Relaxed structures: amorphous SiO2/HfO2 with an oxide layer of 50% Th and 50% Ti

Each slab has the added oxide between SiO2 below and HfO2 above. Learned potentials melted, quenched and relaxed it. DFT then relaxed only its middle, for up to 12 steps.

A slab (Hf24O112Si24Th4Ti4), relaxed in r2SCAN:
168
Lattice="10.5 0 0 0 10.5 0 0 0 29" pbc="T T F"
O 1.002 2.716 5.11
O 2.278 7.878 5.131
O 2.104 0.169 5.173
O 9.487 4.816 5.227
O 1.642 5.239 5.238
O 3.65 2.209 5.375
O 10.461 9.365 5.434
Si 2.14 1.703 5.724
Si 0.465 4.179 5.652
Si 1.547 9.244 5.713
O 4.192 6.049 5.817
Si 2.596 6.413 5.837
O 9.032 7.354 5.818
O 7.857 9.764 5.78
O 6.905 5.936 5.875
O 5.622 3.816 5.974
O 6.033 1.217 6.146
Si 8.516 5.862 6.088
Si 9.152 8.893 6.246
Si 4.952 2.414 6.322
Si 5.515 5.344 6.489
Si 6.982 0.121 6.849
O 0.287 3.91 7.242
O 1.738 9.137 7.317
O 2.01 1.713 7.361
O 2.138 6.531 7.391
O 8.753 5.523 7.652
O 6.092 9.52 7.679
O 8.085 0.843 7.832
O 4.447 2.524 7.873
O 9.304 9.105 7.881
O 5.449 5.414 8.125
O 3.814 0.083 8.241
Si 2.284 7.912 8.214
Si 9.769 4.477 8.342
Si 3.244 1.565 8.403
O 3.886 8.082 8.462
Si 4.805 9.402 8.65
Si 8.943 10.387 8.848
O 8.899 3.439 9.221
O 0.271 5.285 9.426
O 1.319 7.761 9.53
Si 5.202 5.009 9.66
O 10.205 0.116 9.804
O 2.735 1.839 9.879
O 3.795 4.21 9.856
O 7.83 10.101 10.024
O 6.486 4.159 10.13
O 5.365 9.38 10.166
Si 0.963 6.395 10.371
O 4.961 6.362 10.518
Si 7.972 3.683 10.561
Si 3.221 3.054 10.825
Si 6.653 9.692 11.081
O 2.333 6.057 11.158
O 8.654 4.891 11.386
O 7.948 2.409 11.52
O 10.314 6.823 11.531
O 4.528 2.586 11.635
Si 3.806 6.661 11.627
Th 9.815 9.378 11.693
O 1.971 3.371 11.764
O 3.605 8.254 11.803
O 6.12 0.457 12.04
O 7.55 8.784 12.043
Si 9.56 5.622 12.473
Si 4.891 1.422 12.668
O 1.161 9.157 12.82
O 3.598 0.531 12.929
O 4.304 5.994 12.994
O 0.266 4.774 13.111
Ti 2.937 9.321 13.1
O 9.407 0.441 13.22
Hf 7.72 1.462 13.264
Si 1.494 3.705 13.285
O 8.611 6.21 13.614
O 5.721 2.196 13.826
O 0.919 2.406 14.044
O 2.733 4.227 14.151
O 3.838 8.686 14.528
Ti 4.34 5.08 14.582
O 8.397 2.53 14.797
O 7.043 0.246 14.888
O 6.384 5.082 14.888
Si 7.696 6.06 14.99
Th 10.288 1.242 15.431
O 7.354 7.585 15.399
O 1.69 10.097 15.488
O 9.568 9.467 15.672
O 3.828 6.138 15.869
O 4.01 1.005 15.978
Th 6.419 2.399 16.141
O 8.762 5.419 16.09
O 4.438 3.667 16.176
Hf 7.513 9.363 16.201
Hf 3.819 9.557 16.243
Ti 0.685 9.009 16.535
O 5.64 9.493 17.11
Hf 3.208 2.305 17.232
O 7.909 1.03 17.348
O 1.159 2.046 17.264
Ti 9.893 5.759 17.486
O 10.494 7.481 17.503
O 2.499 8.614 17.514
Hf 4.633 5.356 17.572
O 5.615 7.032 17.654
O 0.901 4.858 17.828
O 0.231 10.156 17.791
O 6.422 4.39 17.872
O 5.214 1.739 18.156
O 7.921 8.714 18.267
O 3.457 3.864 18.579
O 2.873 1.013 18.852
O 9.013 6.006 19.045
Hf 6.077 8.273 18.99
Hf 0.854 1.162 19.143
O 8.82 3.162 19.071
O 3.463 6.325 19.091
Hf 7.902 1.421 19.347
Hf 7.511 4.639 19.508
Hf 1.969 4.824 19.488
Hf 2.678 8.154 19.473
Th 9.684 8.467 19.54
O 4.298 9.317 19.586
O 9.484 0.315 19.77
Hf 4.669 0.897 19.793
O 6.485 10.364 20.011
O 1.226 2.991 20.084
O 6.574 6.559 20.092
O 1.156 6.747 20.089
O 1.3 9.715 20.065
O 6.48 2.857 20.164
O 2.681 1.279 21.722
O 7.928 1.274 21.71
O 2.684 4.776 21.729
O 7.931 4.781 21.713
O 2.681 8.271 21.722
O 7.93 8.273 21.717
O 0.157 1.277 21.912
O 5.402 1.267 21.911
O 0.158 4.774 21.916
O 5.407 4.77 21.919
O 0.156 8.275 21.91
O 5.405 8.268 21.917
Hf 1.275 3.025 22.211
Hf 6.518 3.019 22.194
Hf 1.276 6.524 22.207
Hf 6.524 6.52 22.205
Hf 1.273 10.024 22.202
Hf 6.519 10.02 22.2
Hf 3.937 1.266 23.307
Hf 9.184 1.274 23.296
Hf 3.94 4.767 23.312
Hf 9.185 4.774 23.299
Hf 3.937 8.266 23.308
Hf 9.188 8.274 23.299
O 2.645 3.019 23.686
O 5.089 3.014 23.73
O 7.893 3.026 23.662
O 10.333 3.023 23.732
O 2.645 6.526 23.684
O 5.089 6.516 23.735
O 7.895 6.525 23.678
O 10.334 6.526 23.726
O 2.646 10.023 23.674
O 5.088 10.016 23.733
O 7.893 10.03 23.668
O 10.334 10.024 23.725

A slab (Hf24O112Si24Th4Ti4), relaxed in r2SCAN:
168
Lattice="10.5 0 0 0 10.5 0 0 0 29" pbc="T T F"
O 3.56 4.599 5.048
O 1.228 3.155 5.251
O 6.222 5.467 5.302
O 5.62 2.829 5.374
O 1.014 5.761 5.401
O 0.452 0.403 5.645
Si 5.069 4.354 5.694
Si 2.032 4.522 5.7
O 8.871 6.285 5.716
O 6.392 0.08 5.759
O 6.923 8.059 5.823
O 0.21 8.219 5.906
Si 7.275 6.494 6.057
Si 0.953 1.858 6.212
Si 10.4 6.647 6.202
Si 6.131 1.59 6.326
Si 7.186 9.444 6.638
Si 10.399 9.663 6.578
O 8.786 9.761 6.748
O 2.431 1.623 6.821
O 7.603 1.926 6.885
O 10.278 2.245 7.266
O 4.848 4.446 7.301
O 2.263 4.556 7.312
O 5.017 1.381 7.479
O 8.531 4.134 7.641
O 7.056 6.276 7.649
Si 8.781 2.547 7.773
O 0.083 6.417 7.812
Si 3.51 1.493 8.013
O 0.661 9.747 8.024
O 6.623 9.384 8.173
Si 3.548 4.322 8.27
Si 7.683 5.137 8.579
O 3.064 0.186 8.823
O 2.61 8.07 8.786
O 3.448 2.837 8.918
Si 1.94 9.536 9.039
O 8.416 2.158 9.321
O 3.647 5.568 9.264
Si 10.202 6.295 9.363
O 6.707 4.266 9.512
O 8.7 5.793 9.625
O 5.099 7.749 9.623
Si 3.615 7.132 9.678
Si 6.286 8.874 9.715
O 10.248 7.783 9.999
O 5.697 2.021 10.073
Si 7.077 2.801 10.096
O 0.581 5.177 10.125
O 7.619 8.142 10.327
O 1.663 9.702 10.648
O 0.521 2.521 10.825
O 5.859 9.982 10.801
Si 9.08 8.428 10.948
O 2.94 7.056 11.143
O 9.238 10.02 11.131
Si 0.797 4.035 11.257
O 7.581 2.651 11.629
O 3.112 1.226 11.745
O 2.228 4.449 11.86
Th 5.286 1.244 12.044
Th 9.466 1.452 12.029
Si 2.349 10.348 11.969
Si 2.776 5.926 12.282
O 9.371 7.664 12.392
O 10.213 4.12 12.537
O 3.485 9.398 12.724
O 4.205 5.59 12.887
O 1.107 0.071 13.025
O 1.611 6.606 13.267
O 7.096 0.833 13.518
Ti 10.431 7.071 13.721
O 5.688 3.2 13.944
O 9.392 0.121 14.104
Si 9.996 4.109 14.159
Si 3.827 9.066 14.298
O 8.723 3.134 14.383
Si 7.851 10.344 14.536
O 9.707 5.644 14.598
O 4.495 7.665 14.63
O 7.545 8.788 14.6
Th 5.347 5.561 14.698
Ti 0.644 10.016 14.761
O 0.772 3.508 14.93
O 4.695 10.267 14.985
Hf 7 2.508 15.137
O 10.255 8.299 15.114
O 2.39 9.3 15.113
O 3.212 2.048 15.853
O 7.524 0.582 15.981
O 0.663 0.815 15.963
O 7.326 6.261 15.978
O 3.806 5.089 16.087
Hf 8.255 7.944 16.244
Ti 1.627 2.525 16.257
O 6.613 3.812 16.543
Th 3.66 0.036 17.013
O 6.705 8.639 17.402
O 1.786 3.978 17.665
O 9.229 9.302 17.721
O 9.207 4.107 17.83
Hf 7.418 5.217 17.812
O 9.17 6.668 17.784
O 1.732 9.428 17.83
O 5.642 1.063 17.881
O 1.821 1.419 17.942
O 1.948 6.593 17.946
Hf 3.624 5.397 17.963
O 5.527 6.16 18.017
Hf 7.465 0.043 18.123
O 9.176 1.252 18.07
Hf 0.282 5.31 18.327
Ti 0.296 0.026 18.398
O 4.06 8.938 18.777
O 3.961 3.749 19.077
O 7.114 3.745 19.258
Hf 5.71 7.805 19.256
Hf 2.163 8.059 19.329
Hf 5.524 2.419 19.406
Hf 2.095 2.693 19.443
Hf 9.033 2.739 19.393
Hf 9.062 7.994 19.445
O 7.446 6.548 19.747
O 0.275 9.209 19.742
O 7.352 9.163 19.697
O 0.338 3.891 19.762
O 3.774 6.66 19.839
O 0.361 1.331 19.887
O 7.334 1.317 19.852
O 3.751 1.377 19.888
O 0.265 6.636 19.872
O 2.068 2.499 21.508
O 5.571 2.502 21.505
O 9.062 2.505 21.509
O 2.084 7.748 21.501
O 5.578 7.751 21.501
O 9.07 7.753 21.507
O 2.077 5.221 21.7
O 5.577 5.223 21.703
O 9.076 5.226 21.71
O 2.073 10.473 21.697
O 5.577 10.476 21.696
O 9.075 10.475 21.699
Hf 0.324 1.088 21.99
Hf 3.825 1.09 21.985
Hf 7.325 1.094 21.988
Hf 0.329 6.336 21.99
Hf 3.828 6.339 21.987
Hf 7.325 6.342 21.993
Hf 2.074 3.752 23.093
Hf 5.573 3.753 23.093
Hf 9.072 3.753 23.097
Hf 2.079 9.001 23.085
Hf 5.578 9.004 23.085
Hf 9.076 9.005 23.09
O 0.318 2.456 23.463
O 3.824 2.459 23.46
O 7.318 2.46 23.465
O 0.328 4.898 23.523
O 3.823 4.902 23.518
O 7.323 4.903 23.522
O 0.334 7.707 23.457
O 3.832 7.709 23.458
O 7.322 7.712 23.465
O 0.326 10.148 23.516
O 3.826 10.152 23.51
O 7.328 10.154 23.513

A slab (Hf24O112Si24Th4Ti4), relaxed in r2SCAN:
168
Lattice="10.5 0 0 0 10.5 0 0 0 29" pbc="T T F"
O 8.038 7.598 5.062
O 1.297 8.131 5.148
O 9.515 9.741 5.085
O 1.598 0.231 5.312
O 1.614 5.299 5.265
O 8.597 4.931 5.448
O 6.602 9.758 5.541
O 2.584 2.646 5.562
Si 0.568 9.525 5.645
Si 8.099 9.102 5.692
O 4.185 0.449 6.023
Si 8.619 6.443 6.026
Si 1.216 6.733 5.989
Si 2.69 1.112 6.145
O 0.085 3.268 6.06
Si 1.607 3.85 6.07
O 10.165 6.702 6.428
Si 9.147 3.828 6.524
O 7.977 2.748 6.689
Si 5.559 10.349 6.681
O 2.138 6.81 7.324
O 8.351 9.051 7.304
O 0.426 9.484 7.272
O 6.371 1.012 7.428
O 7.773 6.522 7.399
O 2.039 4.202 7.588
O 2.243 1.185 7.714
O 9.152 0.88 7.889
Si 7.746 1.691 7.885
O 5.19 9.317 7.913
O 9.245 4.48 8.032
Si 9.56 9.828 8.059
Si 2.451 5.575 8.336
Si 8.066 5.465 8.579
O 4.051 5.562 8.582
O 6.657 4.666 8.659
Si 2.633 1.161 9.258
O 4.157 0.696 9.428
Si 4.958 9.784 9.442
O 7.492 2.035 9.464
Si 5.322 5.153 9.528
O 1.567 5.73 9.633
O 9.625 9.42 9.601
O 2.478 2.688 9.822
O 8.585 6.091 9.982
O 6.373 10.166 10.102
O 1.746 0.196 10.207
O 4.183 8.661 10.276
O 4.993 3.929 10.546
O 5.513 6.434 10.507
Si 7.047 1.025 10.667
Si 1.645 5.979 11.209
Si 9.234 9.587 11.165
Si 4.486 7.439 11.314
O 8.315 0.399 11.445
Si 2.214 2.963 11.37
Si 9.109 6.617 11.448
O 0.261 6.703 11.551
O 3.018 6.725 11.599
O 8.617 8.173 11.643
O 6.08 1.82 11.69
Si 1.376 0.293 11.807
O 1.733 4.439 11.825
Si 5.127 3.099 11.919
O 1.123 1.94 11.979
O 0.045 9.927 12.033
O 3.563 2.684 12.274
O 8.639 5.678 12.65
O 5.143 7.921 12.68
O 2.457 10.307 12.868
O 5.588 3.926 13.217
O 0.919 5.486 14.221
Th 1.956 3.533 14.504
O 1.339 1.433 14.625
O 1.054 8.568 14.557
Ti 2.083 10.116 14.745
Th 8.938 5.333 14.836
Si 5.699 3.706 14.855
O 3.488 6.518 14.924
Th 5.439 8.187 14.874
O 9.961 3.222 15.043
O 7.769 7.438 15.037
O 6.099 2.162 15.134
Ti 1.559 6.926 15.162
O 3.687 9.657 15.272
O 6.839 4.672 15.438
O 4.226 4.079 15.519
O 8.891 0.744 15.968
O 10.232 6.846 16.014
O 6.674 9.752 16
Ti 0.018 1.703 16.096
Th 9.146 8.843 16.137
O 0.96 10.414 16.431
O 1.481 3.203 16.536
Hf 6.846 1.096 16.597
Ti 3.917 5.714 16.672
O 2.193 6.601 16.882
O 5.184 7.094 16.876
O 5.465 1.86 17.96
O 0.065 1.703 18.053
O 7.973 2.012 18.094
O 2.999 4.772 18.134
O 7.889 8.301 18.052
O 5.411 5.014 18.169
O 10.447 8.663 18.163
O 7.949 5.127 18.316
O 2.623 1.572 18.431
O 0.354 5.173 18.447
O 2.532 8.72 18.396
Hf 6.655 6.733 18.499
Hf 1.346 10.422 18.521
Hf 1.396 3.368 18.598
Hf 6.585 3.424 18.717
Hf 1.194 7.038 18.666
O 5.058 10.216 19.58
Hf 4.125 1.469 19.73
O 5.049 7.001 19.717
Hf 9.14 1.595 19.772
Hf 4.005 5.049 19.849
Hf 9.327 5.115 19.847
Hf 9.023 8.718 19.796
Hf 3.89 8.701 19.874
O 10.37 10.431 19.906
O 10.333 3.293 20.004
O 5.131 3.31 20.11
O 10.228 6.985 20.085
O 2.524 6.766 20.206
O 7.83 3.383 20.308
O 2.573 3.512 20.283
O 7.714 6.913 20.262
O 2.591 10.394 20.317
O 7.9 10.409 20.261
O 3.72 1.638 21.927
O 8.97 1.638 21.932
O 3.717 5.138 21.93
O 8.969 5.138 21.933
O 3.72 8.638 21.926
O 8.971 8.637 21.932
O 1.191 1.638 22.12
O 6.442 1.638 22.124
O 1.19 5.139 22.124
O 6.44 5.136 22.123
O 1.191 8.639 22.123
O 6.444 8.637 22.123
Hf 2.305 3.389 22.411
Hf 7.557 3.388 22.416
Hf 2.305 6.889 22.41
Hf 7.556 6.886 22.414
Hf 2.307 10.388 22.409
Hf 7.558 10.387 22.413
Hf 4.97 1.636 23.514
Hf 10.222 1.636 23.515
Hf 4.969 5.135 23.514
Hf 10.22 5.137 23.518
Hf 4.97 8.636 23.511
Hf 10.221 8.638 23.516
O 0.868 3.386 23.938
O 3.674 3.389 23.886
O 6.116 3.387 23.941
O 8.926 3.39 23.891
O 0.867 6.888 23.939
O 3.673 6.892 23.885
O 6.115 6.886 23.936
O 8.924 6.889 23.89
O 0.868 10.388 23.936
O 3.675 10.391 23.883
O 6.117 10.386 23.936
O 8.925 10.39 23.889

A slab (Hf24O112Si24Th4Ti4), relaxed in r2SCAN:
168
Lattice="10.5 0 0 0 10.5 0 0 0 29" pbc="T T F"
O 3.55 8.438 5.019
O 6.117 7.909 5.081
O 0.806 8.001 5.214
O 8.722 7.001 5.252
O 2.307 5.9 5.461
Si 2.321 7.546 5.641
O 5.354 0.035 5.679
O 6.654 5.325 5.722
Si 4.986 8.916 5.706
Si 7.18 6.887 5.812
O 6.625 2.439 6.083
Si 10.06 7.42 6.118
O 7.717 10.283 6.547
Si 6.469 0.862 6.603
O 0.992 3.598 6.655
Si 6.401 3.985 6.664
Si 1.484 5.181 6.709
O 0.138 6.085 6.879
O 4.889 4.062 7.234
O 9.618 8.591 7.17
O 7.299 7.582 7.297
O 2.421 7.739 7.256
O 4.834 8.659 7.312
Si 8.091 9.01 7.535
O 7.447 4.266 7.864
O 2.571 5.163 7.935
Si 1.266 2.675 7.989
O 0.709 1.144 8.102
Si 3.432 8.661 8.107
O 2.777 10.134 8.099
O 6.251 1.048 8.228
O 2.889 2.609 8.18
Si 3.678 4.028 8.301
Si 1.518 0.068 9
O 8.288 9.253 9.13
O 0.646 3.323 9.358
Si 7.157 4.587 9.384
O 6.082 5.829 9.413
O 0.498 9.413 9.392
O 3.227 8.178 9.619
Si 6.287 1.588 9.773
O 6.523 3.181 9.907
O 4.046 4.381 9.867
O 9.856 7.147 9.934
Si 9.637 8.753 9.953
O 8.525 4.928 10.064
O 2.238 0.633 10.35
O 4.812 1.425 10.449
Si 4.991 5.517 10.584
O 7.366 0.922 10.771
Si 0.234 3.349 10.937
Si 9.472 5.914 10.916
Si 3.625 0.608 11.171
O 9.393 2.463 11.193
O 4.161 6.719 11.249
Si 3.472 8.179 11.221
O 0.197 4.935 11.3
O 9.523 9.194 11.474
O 4.189 9.619 11.457
O 5.96 5.104 11.802
Si 8.236 1.644 11.986
O 1.278 2.725 11.985
O 8.717 6.395 12.229
O 2.474 8.021 12.509
O 3.348 1.425 12.576
O 7.359 2.57 12.946
O 1.172 0.166 13.002
Si 8.939 9.379 12.964
O 8.746 0.507 13.053
Si 1.739 1.649 13.085
Th 5.123 3.131 13.12
O 7.497 8.637 13.053
O 3.563 4.728 13.219
Hf 6.997 6.491 13.188
O 5.297 7.574 13.392
Hf 3.595 6.529 13.835
O 5.768 0.526 13.994
O 6.558 4.706 14.142
O 9.928 8.806 14.1
Hf 1.39 8.984 14.153
Ti 6.193 9.381 14.392
O 1.775 2.332 14.565
O 2.08 7.144 15.052
O 4.799 2.711 15.171
O 7.341 6.755 15.214
O 9.732 2.629 15.364
O 7.567 9.762 15.533
O 2.16 10.079 15.488
Th 7.648 1.736 15.605
O 4.573 6.163 15.566
O 4.778 9.021 15.593
Si 0.754 2.925 15.786
Ti 6.181 5.309 15.819
O 1.104 4.517 16.058
Th 3.799 0.917 16.222
O 6.823 3.817 16.746
Ti 1.433 6.182 16.786
O 0.019 7.195 16.78
O 5.937 0.904 16.941
O 1.268 2.112 17.101
Th 8.319 7.684 17.126
Hf 4.723 7.807 17.137
O 6.183 6.248 17.546
O 3.225 6.477 17.696
O 8.399 1.589 17.759
O 6.326 8.713 18.019
O 3.64 9.324 18.017
O 3.542 2.083 18.23
O 8.597 5.534 18.157
O 8.793 9.563 18.163
Hf 6.843 0.122 18.54
Hf 6.784 4.498 18.641
O 1.162 5.736 18.799
Hf 1.559 2.204 19.11
O 6.587 2.52 19.225
O 1.201 9.084 19.202
O 10.488 3.494 19.372
O 4.922 4.592 19.363
Hf 3.143 5.635 19.533
O 0.061 0.953 19.635
Hf 8.906 2.213 19.602
Ti 2.893 9.331 19.64
Hf 9.82 5.527 19.686
O 5.317 0.354 19.788
Hf 4.68 2.207 19.839
Hf 9.851 9.475 19.803
O 9.22 7.489 19.859
O 2.683 0.667 20.233
O 2.626 3.725 20.203
O 8.168 4.161 20.234
O 8.126 0.387 20.267
O 3.041 7.503 20.275
O 4.075 2.249 21.882
O 9.324 2.246 21.881
O 4.076 5.737 21.881
O 9.325 5.743 21.88
O 4.078 9.238 21.876
O 9.331 9.24 21.88
O 1.545 2.241 22.072
O 6.796 2.243 22.075
O 1.546 5.74 22.072
O 6.797 5.741 22.077
O 1.551 9.241 22.079
O 6.801 9.239 22.069
Hf 2.662 0.493 22.361
Hf 7.914 0.493 22.357
Hf 2.665 3.992 22.363
Hf 7.914 3.992 22.363
Hf 2.665 7.49 22.359
Hf 7.917 7.49 22.363
Hf 0.076 2.241 23.466
Hf 5.327 2.241 23.468
Hf 0.079 5.74 23.466
Hf 5.328 5.739 23.469
Hf 0.078 9.24 23.468
Hf 5.33 9.238 23.461
O 4.031 0.493 23.832
O 9.278 0.495 23.834
O 4.032 3.998 23.841
O 9.283 3.998 23.839
O 4.035 7.492 23.831
O 9.285 7.493 23.838
O 1.221 0.493 23.89
O 6.472 0.488 23.882
O 1.226 3.989 23.889
O 6.476 3.988 23.893
O 1.227 7.488 23.889
O 6.477 7.493 23.889

A slab (Hf24O112Si24Th4Ti4), relaxed in r2SCAN:
168
Lattice="10.5 0 0 0 10.5 0 0 0 29" pbc="T T F"
O 10.174 3.996 5.081
O 0.719 6.55 5.149
O 10.313 9.225 5.242
O 7.575 3.194 5.383
O 9.475 1.37 5.473
O 2.319 4.42 5.46
O 6.128 1.006 5.559
O 4.923 3.544 5.734
Si 0.816 5 5.713
Si 9.132 2.937 5.79
Si 0.765 8.012 5.853
O 2.261 8.677 5.913
O 4.152 6.164 6.002
Si 10.264 0.127 6.126
Si 6.217 2.586 6.06
O 5.412 8.695 6.136
Si 3.755 4.588 6.232
O 3.888 0.28 6.312
O 1.303 0.606 6.342
Si 5.433 10.312 6.454
Si 2.505 10.096 6.715
Si 4.936 7.294 6.878
O 0.504 5.069 7.312
O 6.242 6.45 7.325
O 9.269 3.171 7.394
O 0.287 7.834 7.397
O 9.679 10.195 7.589
O 6.409 2.52 7.686
O 8.171 8.088 7.747
O 3.454 4.271 7.796
O 6.099 10.469 7.936
Si 9.619 8.668 8.147
Si 9.75 4.507 8.179
O 4.032 7.667 8.182
O 8.523 5.543 8.305
Si 7.463 6.754 8.318
O 2.544 9.824 8.307
Si 6.594 1.3 8.747
Si 3.046 3.591 9.23
Si 3.403 8.798 9.185
O 3.342 1.988 9.318
O 8.088 1.148 9.367
O 1.445 3.78 9.578
O 9.989 8.564 9.697
O 9.811 4.679 9.883
O 7.173 6.413 9.908
O 5.689 1.47 10.071
O 7.618 3.526 10.06
O 2.529 7.832 10.092
O 4.21 9.887 10.066
Si 4.163 1.008 10.384
O 3.82 4.415 10.408
Si 8.049 5.053 10.356
Si 8.435 2.179 10.592
O 10.043 2.346 10.765
Si 0.53 3.64 10.994
Si 10.08 8.439 11.31
O 9.623 6.94 11.651
Si 2.378 7.609 11.672
O 3.656 1.207 11.889
Si 3.081 4.638 11.859
O 2.187 6.011 11.852
O 9.055 9.523 11.874
O 7.855 1.683 12.002
O 1.984 3.355 11.951
O 7.985 5.119 11.976
O 1.051 8.516 12.014
O 10.454 4.513 12.3
O 3.649 8.131 12.484
Si 9.38 5.663 12.593
O 6.101 9.808 12.603
Ti 7.721 10.485 12.638
O 4.128 4.752 13.049
Ti 2.518 1.654 13.366
O 0.845 1.196 13.604
Hf 4.667 9.111 13.806
O 9.218 6.066 14.135
O 8.261 10.444 14.339
O 3.219 10.353 14.403
O 2.732 2.876 14.624
Ti 4.58 4.484 14.821
O 5.736 3.179 14.858
Hf 9.953 0.991 15.003
O 9.096 2.813 15.085
O 6.493 8.655 15.11
O 4.035 7.764 15.191
O 0.988 6.84 15.441
Si 9.934 6.486 15.541
O 0.003 9.55 15.478
O 5.871 5.654 15.569
Th 2.049 8.88 15.962
Ti 8.197 9.266 16.003
Th 7.45 3.83 16.111
O 9.01 7.553 16.341
O 3.529 4.672 16.388
Th 1.335 3.735 16.472
O 9.711 5.141 16.495
Hf 5.637 7.564 16.561
O 8.59 0.42 16.75
O 0.509 1.558 16.651
O 4.361 8.969 17.355
O 7.122 8.874 17.502
O 5.798 3.023 17.675
O 2.868 2.73 17.937
O 7.047 6.09 17.95
O 8.245 2.778 18.062
O 1.376 5.549 18.053
O 1.976 9.57 18.128
Hf 4.275 4.146 18.233
Hf 9.669 1.324 18.294
O 0.309 3.195 18.618
O 4.304 6.194 18.66
Th 9.437 6.003 18.762
O 9.546 9.645 18.836
O 5.884 0.505 19.241
Hf 4.235 9.678 19.178
Hf 6.798 2.51 19.441
Hf 7.477 9.544 19.416
Hf 2.359 6.299 19.545
Hf 1.861 2.417 19.634
Hf 6.235 6.271 19.745
O 0.532 7.373 19.672
O 5.706 8.309 19.698
Hf 0.865 9.406 19.717
O 0.531 0.927 19.811
O 5.662 4.254 19.859
O 8.254 1.015 19.994
O 2.913 4.33 20.029
O 8.168 7.636 20.03
O 3.181 0.817 20.061
O 8.338 4.63 20.059
O 3.037 8.159 20.098
O 1.83 2.653 21.689
O 7.08 2.655 21.693
O 1.821 6.139 21.692
O 7.071 6.139 21.694
O 1.828 9.643 21.691
O 7.08 9.643 21.692
O 4.355 2.648 21.886
O 9.604 2.645 21.884
O 4.347 6.147 21.893
O 9.598 6.142 21.888
O 4.35 9.644 21.887
O 9.604 9.64 21.88
Hf 3.24 0.898 22.175
Hf 8.491 0.892 22.174
Hf 3.234 4.396 22.178
Hf 8.481 4.392 22.179
Hf 3.234 7.895 22.179
Hf 8.486 7.891 22.176
Hf 0.571 2.644 23.271
Hf 5.822 2.648 23.276
Hf 0.566 6.14 23.275
Hf 5.818 6.145 23.279
Hf 0.57 9.64 23.271
Hf 5.82 9.645 23.273
O 1.862 0.896 23.64
O 7.114 0.897 23.64
O 1.858 4.394 23.649
O 1.858 7.893 23.646
O 7.11 7.893 23.644
O 4.674 0.896 23.701
O 9.923 0.89 23.698
O 4.667 4.396 23.708
O 7.108 4.396 23.654
O 9.916 4.391 23.705
O 4.669 7.899 23.709
O 9.919 7.893 23.704
